Relaxed point defects in MgNaB13C (Ima2)

Each is one defect in a periodic cell, named by the atoms that it adds and removes. Nearby atoms may have rearranged, and its site needn't be the most stable one. Unless it was free, the lattice is the bulk crystal's, which may come from another functional.

One interstitial H atom (B104C8HMg8Na8, atomic moments summing to 0.6 μB), loosely relaxed in r2SCAN+rVV10:
129
Lattice="5.7996 8.1382 0 5.7996 -8.1382 0 0 0 -10.602" pbc="T T T"
B 5.288 -4.804 -9.964
B 6.322 -3.331 -9.956
B 8.19 -3.333 -9.956
B 3.421 3.336 -9.964
B 5.826 -6.516 -9.877
B 3.424 -4.805 -9.946
B 2.394 -3.326 -9.945
B 2.885 1.623 -9.877
B 5.285 3.332 -9.945
B 6.32 4.814 -9.944
B 2.953 -1.608 -9.817
B 5.761 -1.614 -9.814
B 8.75 -1.614 -9.814
B 1.455 -0.588 -9.802
B 7.255 -0.579 -9.777
B 4.357 0.578 -9.791
B 10.155 0.578 -9.791
B 5.845 1.613 -9.804
B 8.666 1.614 -9.804
B 5.758 6.531 -9.817
C 1.456 1.016 -9.36
C 4.352 -0.983 -9.214
C 10.158 -0.983 -9.214
C 7.256 0.984 -9.192
B 4.37 -5.929 -8.851
B 4.341 2.209 -8.851
B 7.255 -2.218 -8.848
B 7.255 5.936 -8.842
H 1.457 1.205 -8.191
Na 7.25 -4.885 -7.95
Na 4.356 -3.194 -7.969
Na 7.254 3.202 -7.971
Na 4.359 4.944 -7.97
Mg 2.907 -0.02 -7.91
Mg 5.798 -0.013 -7.926
Mg 8.713 -0.012 -7.925
Mg 5.804 8.118 -7.91
B 4.369 -5.894 -7.071
B 7.255 -2.253 -7.072
B 4.343 2.244 -7.071
B 7.255 5.896 -7.064
B 4.354 -1.029 -6.589
B 10.156 -1.03 -6.59
B 7.256 1.03 -6.644
B 1.457 1.014 -6.539
B 7.255 -0.673 -6.159
B 5.796 -6.457 -6.087
B 2.885 -1.692 -6.102
B 5.825 -1.696 -6.112
B 8.686 -1.697 -6.113
B 1.456 -0.663 -6.128
B 4.354 0.668 -6.146
B 10.157 0.668 -6.146
B 2.916 1.682 -6.087
B 5.79 1.691 -6.124
B 8.722 1.691 -6.124
B 5.826 6.446 -6.102
B 3.438 -4.767 -5.991
B 5.278 -4.774 -5.98
B 6.337 -3.377 -5.98
B 8.175 -3.379 -5.979
B 3.432 3.365 -5.98
B 5.272 3.37 -5.991
B 6.338 4.764 -5.988
B 8.175 4.763 -5.987
B 5.279 -7.405 -4.62
B 2.393 -0.746 -4.616
B 6.323 -0.737 -4.641
B 8.186 -0.739 -4.64
B 3.434 0.735 -4.62
B 5.298 0.736 -4.638
B 9.215 0.737 -4.638
B 6.316 7.393 -4.617
B 5.839 -5.687 -4.483
B 4.354 -4.649 -4.471
B 7.256 -3.492 -4.465
B 2.945 -2.459 -4.492
B 5.765 -2.457 -4.498
B 8.746 -2.457 -4.499
B 2.873 2.452 -4.483
B 5.853 2.454 -4.509
B 8.658 2.454 -4.509
B 4.357 3.49 -4.471
B 7.255 4.641 -4.472
B 5.766 5.68 -4.491
C 7.255 -5.062 -3.876
C 4.353 -3.084 -3.891
C 7.255 3.079 -3.904
C 4.359 5.054 -3.891
B 1.456 -1.868 -3.534
B 7.255 -1.855 -3.54
B 4.374 1.855 -3.54
B 10.137 1.855 -3.54
Na 4.364 -0.87 -2.675
Na 10.144 -0.868 -2.673
Na 1.457 0.864 -2.675
Na 7.258 0.876 -2.673
Mg 5.801 -4.06 -2.633
Mg 2.91 4.079 -2.634
Mg 5.811 4.058 -2.63
Mg 8.699 4.057 -2.63
B 1.456 -1.826 -1.776
B 7.256 -1.816 -1.777
B 4.374 1.824 -1.786
B 10.136 1.824 -1.785
B 7.255 -5.102 -1.375
B 4.351 -3.033 -1.348
B 7.255 3.041 -1.319
B 4.36 5.105 -1.348
B 5.778 -5.754 -0.858
B 4.347 -4.733 -0.87
B 7.255 -3.404 -0.868
B 2.933 2.385 -0.857
B 4.364 3.405 -0.87
B 7.255 4.737 -0.854
B 2.889 -2.379 -0.825
B 5.82 -2.376 -0.827
B 8.69 -2.376 -0.826
B 5.794 2.379 -0.817
B 8.716 2.38 -0.817
B 5.822 5.76 -0.825
B 0.531 -0.696 -0.707
B 2.379 -0.698 -0.708
B 6.339 -0.694 -0.693
B 8.17 -0.696 -0.693
B 3.452 0.697 -0.72
B 5.286 0.698 -0.697
B 9.227 0.699 -0.697
B 11.061 0.696 -0.719

One interstitial H atom (B104C8HMg8Na8, charge -1), loosely relaxed in r2SCAN+rVV10:
129
Lattice="5.7996 8.1382 0 5.7996 -8.1382 0 0 0 -10.602" pbc="T T T"
B 5.297 -4.82 -9.967
B 6.322 -3.338 -9.958
B 8.191 -3.339 -9.959
B 3.413 3.32 -9.968
B 5.869 -6.537 -9.891
B 2.392 -3.328 -9.944
B 1.455 -0.57 -9.851
B 2.842 1.602 -9.89
B 5.282 3.325 -9.94
B 9.227 3.326 -9.94
B 6.321 4.811 -9.943
B 2.941 -1.607 -9.824
B 5.757 -1.617 -9.811
B 8.754 -1.618 -9.811
B 7.255 -0.585 -9.773
B 4.347 0.58 -9.794
B 10.164 0.58 -9.794
B 5.841 1.612 -9.8
B 8.67 1.612 -9.8
B 5.77 6.531 -9.824
C 1.456 0.975 -9.48
C 4.34 -0.982 -9.21
C 10.17 -0.982 -9.21
C 7.256 0.981 -9.189
B 4.377 -5.935 -8.852
B 4.334 2.204 -8.852
B 7.255 5.937 -8.853
B 7.256 -2.225 -8.849
Na 7.252 -4.915 -7.985
Na 4.347 -3.197 -7.974
Na 7.252 3.204 -7.974
Na 4.367 4.94 -7.974
Mg 5.786 0.001 -7.932
Mg 8.725 0.002 -7.932
Mg 0.055 0.069 -7.945
Mg 2.857 0.069 -7.946
H 1.458 1.276 -7.711
B 4.383 -5.899 -7.061
B 7.255 -2.259 -7.075
B 4.33 2.239 -7.061
B 7.255 5.912 -7.072
B 7.256 1.029 -6.655
B 4.339 -1.021 -6.632
B 10.171 -1.022 -6.632
B 1.457 1.049 -6.548
B 7.255 -0.675 -6.168
B 2.882 -1.678 -6.11
B 5.816 -1.693 -6.125
B 8.695 -1.694 -6.125
B 1.456 -0.639 -6.12
B 4.347 0.665 -6.142
B 10.165 0.665 -6.142
B 5.786 1.691 -6.128
B 8.725 1.691 -6.129
B 5.828 6.461 -6.11
B 5.799 -6.46 -6.032
B 3.441 -4.765 -5.995
B 5.28 -4.778 -5.971
B 6.337 -3.379 -5.981
B 8.175 -3.381 -5.98
B 2.913 1.679 -6.031
B 3.43 3.362 -5.97
B 5.268 3.372 -5.996
B 6.337 4.774 -6
B 8.175 4.773 -5.999
B 2.393 -0.748 -4.612
B 6.324 -0.737 -4.646
B 8.184 -0.738 -4.646
B 3.447 0.733 -4.599
B 5.305 0.738 -4.639
B 9.208 0.739 -4.638
B 11.066 0.732 -4.599
B 6.316 7.392 -4.612
B 5.829 -5.686 -4.461
B 4.348 -4.645 -4.469
B 7.255 -3.49 -4.464
B 2.942 -2.458 -4.502
B 5.76 -2.454 -4.504
B 8.75 -2.454 -4.504
B 2.883 2.453 -4.461
B 5.858 2.457 -4.516
B 8.653 2.458 -4.516
B 4.362 3.493 -4.468
B 7.255 4.639 -4.488
B 5.768 5.68 -4.501
C 7.255 -5.058 -3.857
C 4.347 -3.083 -3.893
C 7.255 3.087 -3.933
C 4.365 5.056 -3.893
B 1.456 -1.883 -3.543
B 7.255 -1.853 -3.544
B 4.393 1.858 -3.534
B 10.118 1.859 -3.534
Na 4.366 -0.878 -2.676
Na 10.142 -0.877 -2.676
Na 1.457 0.855 -2.676
Na 7.258 0.903 -2.672
Mg 5.794 -4.053 -2.633
Mg 5.824 4.041 -2.627
Mg 8.686 4.042 -2.628
Mg 2.916 4.085 -2.633
B 1.457 -1.851 -1.791
B 7.256 -1.817 -1.776
B 4.391 1.822 -1.786
B 10.119 1.822 -1.786
B 7.255 -5.108 -1.403
B 4.348 -3.044 -1.345
B 7.255 3.039 -1.267
B 4.363 5.094 -1.346
B 5.774 -5.762 -0.874
B 4.351 -4.74 -0.872
B 7.255 -3.408 -0.87
B 2.937 2.377 -0.874
B 4.36 3.398 -0.872
B 7.255 4.727 -0.851
B 2.89 -2.388 -0.834
B 5.819 -2.38 -0.825
B 8.692 -2.38 -0.825
B 5.798 2.376 -0.807
B 8.713 2.376 -0.807
B 5.821 5.751 -0.834
B 0.523 -0.716 -0.743
B 2.386 -0.718 -0.743
B 6.339 -0.697 -0.69
B 8.17 -0.698 -0.69
B 3.46 0.688 -0.74
B 5.284 0.692 -0.697
B 9.228 0.694 -0.697
B 11.052 0.687 -0.74
